Relaxed surfaces of MoOsB4 (Pmma)

Miller indices refer to the conventional cell with roughly a = 7.5 Å, b = 2.9 Å, c = 5.1 Å. A slab's termination, or an adsorbate's site, needn't be the most stable one. Unless it was free, the lattice is the bulk crystal's, which may come from another functional.

A (001) slab (24 B, 6 Mo and 6 Os atoms), relaxed in r2SCAN:
36
Lattice="2.8981 0 0 0 7.4982 0 0 0 28.08" pbc="T T F"
Os 1.449 1.875 7.492
B 1.449 4.04 7.451
B 1.449 7.207 7.451
B 0 0.366 8.075
B 0 3.383 8.075
Mo 0 5.624 8.103
Mo 0 1.875 9.846
B 0 4.101 9.826
B 0 7.146 9.826
Os 1.449 5.624 10.644
B 1.449 0.343 10.675
B 1.449 3.406 10.675
B 1.449 4.089 12.349
B 1.449 7.158 12.349
Os 1.449 1.875 12.366
B 0 0.361 13.2
B 0 3.388 13.2
Mo 0 5.624 13.184
Mo 0 1.875 14.896
B 0 4.111 14.88
B 0 7.137 14.88
B 1.449 0.34 15.731
B 1.449 3.409 15.731
Os 1.449 5.624 15.714
Os 1.449 1.875 17.436
B 1.449 4.092 17.405
B 1.449 7.155 17.405
Mo 0 5.624 18.234
B 0 0.352 18.254
B 0 3.397 18.254
Mo 0 1.875 19.978
B 0 4.115 20.005
B 0 7.132 20.005
B 1.449 0.291 20.629
B 1.449 3.458 20.629
Os 1.449 5.624 20.588

A (011) slab (40 B, 10 Mo and 10 Os atoms), relaxed in r2SCAN:
60
Lattice="5.8313 0 0 0 7.4982 0 0 0 25.4814" pbc="T T F"
Mo 1.481 1.875 7.361
Os 4.391 1.875 7.502
B 1.456 4.11 7.47
B 4.415 4.057 7.476
B 1.456 7.138 7.47
B 4.415 7.19 7.476
B 2.929 0.361 8.016
B 2.929 3.388 8.016
B 0.033 0.352 8.067
B 0.033 3.397 8.067
Mo 2.955 5.624 8.118
Os 0.019 5.624 8.16
Mo 0.026 1.875 9.817
Os 2.943 1.875 9.829
B 0.026 4.097 9.819
B 2.946 4.08 9.79
B 0.026 7.15 9.819
B 2.946 7.167 9.79
B 4.399 0.342 10.646
B 1.498 0.36 10.646
B 1.498 3.389 10.646
B 4.399 3.407 10.646
Mo 1.505 5.624 10.619
Os 4.39 5.624 10.63
Os 1.504 1.875 12.335
Mo 4.41 1.875 12.332
B 1.505 4.09 12.317
B 4.411 4.11 12.321
B 4.411 7.137 12.321
B 1.505 7.157 12.317
Mo 0.051 5.624 13.149
Os 2.957 5.624 13.146
B 2.956 0.341 13.164
B 0.051 0.361 13.16
B 0.051 3.388 13.16
B 2.956 3.408 13.164
B 0.062 4.091 14.835
B 2.964 4.109 14.835
B 2.964 7.138 14.835
B 0.062 7.156 14.835
Os 0.071 1.875 14.852
Mo 2.956 1.875 14.863
B 1.515 0.331 15.691
B 4.435 0.348 15.662
B 1.515 3.418 15.691
B 4.435 3.401 15.662
Os 1.518 5.624 15.652
Mo 4.436 5.624 15.664
Os 4.442 1.875 17.322
Mo 1.507 1.875 17.364
B 4.428 4.102 17.414
B 4.428 7.146 17.414
B 1.532 4.111 17.465
B 1.532 7.137 17.465
B 0.047 0.308 18.005
B 3.005 0.361 18.011
B 0.047 3.441 18.005
B 3.005 3.389 18.011
Os 0.07 5.624 17.98
Mo 2.981 5.624 18.12

A (111) slab (40 B, 10 Mo and 10 Os atoms), relaxed in r2SCAN:
60
Lattice="5.8313 0 0 1.4403 7.9087 0 0 0 25.9331" pbc="T T F"
B 5.123 3.079 7.47
B 3.803 2.112 7.556
B 1.487 6.315 7.847
B 4.446 6.437 7.869
Mo 3.046 4.734 7.992
Os 5.863 4.863 8.142
Mo 5.768 0.773 8.323
Os 2.938 0.586 8.545
B 2.923 6.915 8.502
B 5.899 6.954 8.683
B 2.938 2.759 9.063
B 5.899 2.875 9.098
B 1.469 1.86 9.613
B 4.424 1.91 9.691
B 2.959 5.716 10.014
B 5.876 5.722 10.124
Mo 1.527 3.995 10.348
Os 4.407 4.01 10.403
Os 2.912 7.812 10.782
Mo 5.87 7.83 10.775
B 1.513 6.117 11.096
B 4.393 6.123 11.084
B 1.503 2.013 11.462
B 4.416 2.042 11.504
B 2.95 1.106 12.051
B 5.89 1.089 12.069
B 1.506 4.922 12.457
B 4.413 4.905 12.455
Os 2.959 3.203 12.757
Mo 5.894 3.194 12.776
Os 1.502 7.016 13.176
Mo 4.399 7.025 13.157
B 2.955 5.298 13.476
B 5.88 5.315 13.478
B 2.962 1.222 13.864
B 5.902 1.205 13.882
B 4.436 0.269 14.429
B 1.518 0.298 14.471
B 2.948 4.103 14.838
B 5.899 4.097 14.849
Os 1.549 2.408 15.151
Mo 4.423 2.39 15.158
Os 5.886 6.21 15.53
Mo 2.934 6.225 15.585
B 4.417 4.498 15.81
B 1.502 4.504 15.919
B 4.428 0.401 16.242
B 1.552 0.451 16.32
B 4.394 7.345 16.835
B 1.523 7.46 16.87
B 4.394 3.265 17.251
Os 5.914 1.725 17.388
B 1.539 3.305 17.431
Mo 3.084 1.538 17.61
Os 4.43 5.357 17.791
Mo 1.415 5.486 17.941
B 5.847 3.783 18.064
B 2.974 3.905 18.086
B 5.049 0.199 18.377
B 5.17 7.141 18.463

A (102) slab (40 B, 10 Mo and 10 Os atoms), relaxed in r2SCAN:
60
Lattice="2.8981 0 0 0 15.8272 0 0 0 27.1536" pbc="T T F"
B 1.449 0.279 7.704
B 0 0.93 7.929
B 0 5.187 8.432
B 1.449 12.84 8.392
Mo 0 14.6 8.568
Os 1.449 6.664 8.746
Mo 0 2.854 8.991
B 1.449 4.544 9.104
Os 1.449 10.825 9.162
B 0 12.467 9.218
B 1.449 8.688 9.608
B 0 0.749 9.722
B 0 9.571 10.217
B 1.449 1.699 10.287
B 1.449 5.758 10.666
B 0 13.687 10.655
Mo 0 7.487 11.001
Os 1.449 15.401 10.971
Os 1.449 3.653 11.357
Mo 0 11.576 11.377
B 0 5.361 11.681
B 1.449 13.306 11.687
B 1.449 1.555 12.09
B 0 9.46 12.09
B 0 2.487 12.661
B 1.449 10.395 12.672
B 0 6.58 13.07
B 1.449 14.485 13.063
Mo 0 0.381 13.377
Os 1.449 8.299 13.37
Mo 0 4.473 13.777
Os 1.449 12.381 13.784
B 1.449 6.196 14.09
B 0 14.1 14.084
B 0 2.366 14.492
B 1.449 10.285 14.482
B 1.449 3.299 15.064
B 0 11.221 15.064
B 1.449 7.375 15.467
B 0 15.32 15.473
Os 1.449 1.2 15.797
Mo 0 9.105 15.777
Os 1.449 5.28 16.182
Mo 0 13.194 16.152
B 0 6.994 16.499
B 1.449 14.923 16.487
B 1.449 3.154 16.866
B 0 11.11 16.936
B 0 4.104 17.431
B 1.449 11.993 17.545
B 0 8.214 17.935
B 1.449 0.309 18.05
Os 1.449 9.856 17.991
Mo 0 2 18.162
Os 1.449 14.017 18.408
Mo 0 6.081 18.586
B 0 15.494 18.722
B 1.449 7.841 18.762
B 0 3.923 19.224
B 1.449 4.575 19.449
